Relaxed crystal structures

Gd3CdAlS7 (P63), relaxed in r2SCAN:
{"group": "P6_3", "cell": {"a": 9.806, "c": 6.263}, "sites": [["Gd", "6c", 0.1525, 0.3818, 0], ["Cd", "2a", 0, 0, 0.316], ["Al", "2b", "1/3", "2/3", 0.4234], ["S", "2b", "1/3", "2/3", 0.7835], ["S", "6c", 0.0957, 0.5734, 0.2683], ["S", "6c", 0.1104, 0.2556, 0.5837]]}

Gd2B4O9 (P-1), relaxed in r2SCAN:
{"group": "P-1", "cell": {"a": 6.2, "b": 6.482, "c": 7.522, "alpha": 102.28, "beta": 97.06, "gamma": 102.55}, "sites": [["Gd", "2i", 0.0475, 0.0917, 0.2847], ["Gd", "2i", 0.3868, 0.6774, 0.3586], ["B", "2i", 0.1264, 0.3566, 0.6527], ["B", "2i", 0.1617, 0.6786, 0.9256], ["B", "2i", 0.2296, 0.3345, 0.981], ["B", "2i", 0.4949, 0.1487, 0.188], ["O", "2i", 0.0051, 0.7855, 0.0177], ["O", "2i", 0.0412, 0.5359, 0.7485], ["O", "2i", 0.0768, 0.8159, 0.4425], ["O", "2i", 0.2615, 0.2642, 0.7908], ["O", "2i", 0.2728, 0.5691, 0.0388], ["O", "2i", 0.2787, 0.4062, 0.5255], ["O", "2i", 0.3135, 0.864, 0.8805], ["O", "2i", 0.3604, 0.2818, 0.1401], ["O", "2i", 0.4337, 0.0482, 0.3226]]}

Gd(OH)2Cl (P21/m), relaxed in r2SCAN:
{"group": "P2_1/m", "cell": {"a": 6.163, "b": 3.747, "c": 6.72, "beta": 110.95}, "sites": [["Gd", "2e", 0.1983, 0.25, 0.3741], ["O", "2e", 0.0652, 0.25, 0.6629], ["O", "2e", 0.6016, 0.25, 0.4158], ["H", "2e", 0.181, 0.25, 0.805], ["H", "2e", 0.6164, 0.25, 0.2775], ["Cl", "2e", 0.7435, 0.25, 0.9369]]}

CsGdZnTe3 (Cmcm), relaxed in r2SCAN:
{"group": "Cmcm", "cell": {"a": 4.449, "b": 17.086, "c": 11.807}, "sites": [["Cs", "4c", 0, 0.2552, 0.25], ["Gd", "4a", 0, 0, 0], ["Zn", "4c", 0, 0.5379, 0.25], ["Te", "4c", 0, 0.942, 0.25], ["Te", "8f", 0, 0.3795, 0.5611]]}

BaGdCl5 (C2/c), relaxed in r2SCAN:
{"group": "C2/c", "cell": {"a": 5.535, "b": 19.326, "c": 6.861, "beta": 93.09}, "sites": [["Ba", "4e", 0, 0.1722, 0.25], ["Gd", "4e", 0, 0.423, 0.25], ["Cl", "4e", 0, 0.8725, 0.25], ["Cl", "8f", 0.0072, 0.3114, 0.9975], ["Cl", "8f", 0.2435, 0.4675, 0.5977]]}

GdWO4Br (P-1), relaxed in r2SCAN:
{"group": "P-1", "cell": {"a": 6.968, "b": 7.311, "c": 11.032, "alpha": 104.19, "beta": 107.91, "gamma": 93.75}, "sites": [["Gd", "2i", 0.1185, 0.3432, 0.2332], ["Gd", "2i", 0.1573, 0.1157, 0.7318], ["W", "2i", 0.2274, 0.8147, 0.133], ["W", "2i", 0.2694, 0.5904, 0.6261], ["O", "2i", 0.099, 0.013, 0.1803], ["O", "2i", 0.1316, 0.6425, 0.1985], ["O", "2i", 0.1577, 0.7871, 0.7007], ["O", "2i", 0.1606, 0.7323, 0.9592], ["O", "2i", 0.164, 0.5065, 0.4503], ["O", "2i", 0.2231, 0.4081, 0.6981], ["O", "2i", 0.4654, 0.3488, 0.332], ["O", "2i", 0.5054, 0.1241, 0.7944], ["Br", "2i", 0.2395, 0.0004, 0.4799], ["Br", "2i", 0.313, 0.2841, 0.0201]]}

NaGdTiO4 (Pbcm), relaxed in r2SCAN:
{"group": "Pbcm", "cell": {"a": 12.571, "b": 5.353, "c": 5.252}, "sites": [["Na", "4d", 0.0854, 0.0016, 0.25], ["Gd", "4d", 0.3929, 0.0203, 0.25], ["Ti", "4d", 0.2329, 0.5073, 0.25], ["O", "4c", 0.2564, 0.25, 0], ["O", "4c", 0.7181, 0.25, 0], ["O", "4d", 0.0951, 0.5399, 0.25], ["O", "4d", 0.4334, 0.4417, 0.25]]}

Sr2GdMoO6 (P21/c), relaxed in r2SCAN:
{"group": "P2_1/c", "cell": {"a": 5.799, "b": 5.882, "c": 10.056, "beta": 124.52}, "sites": [["Sr", "4e", 0.259, 0.0416, 0.7517], ["Gd", "2a", 0, 0, 0], ["Mo", "2d", 0.5, 0, 0.5], ["O", "4e", 0.1874, 0.0224, 0.2675], ["O", "4e", 0.2656, 0.6863, 0.0373], ["O", "4e", 0.3562, 0.2221, 0.0451]]}

Gd2O2Se (P-3m1), relaxed in r2SCAN:
{"group": "P-3m1", "cell": {"a": 3.891, "c": 6.878}, "sites": [["Gd", "2d", "1/3", "2/3", 0.2898], ["O", "2d", "1/3", "2/3", 0.6251], ["Se", "1a", 0, 0, 0]]}

CsGd2Ag3Te5 (Cmcm), relaxed in r2SCAN:
{"group": "Cmcm", "cell": {"a": 4.588, "b": 16.352, "c": 18.784}, "sites": [["Cs", "4c", 0, 0.0581, 0.25], ["Ag", "4c", 0, 0.3416, 0.25], ["Ag", "8f", 0, 0.4179, 0.5328], ["Gd", "8f", 0, 0.1929, 0.5941], ["Te", "4c", 0, 0.7463, 0.25], ["Te", "8f", 0, 0.175, 0.0708], ["Te", "8f", 0, 0.4355, 0.1186]]}

KGd2CuS4 (Cmcm), relaxed in r2SCAN:
{"group": "Cmcm", "cell": {"a": 3.986, "b": 13.591, "c": 13.768}, "sites": [["K", "4c", 0, 0.1078, 0.25], ["Gd", "8f", 0, 0.3655, 0.0623], ["Cu", "4c", 0, 0.8366, 0.25], ["S", "4a", 0, 0, 0], ["S", "4c", 0, 0.4293, 0.25], ["S", "8f", 0, 0.263, 0.6127]]}
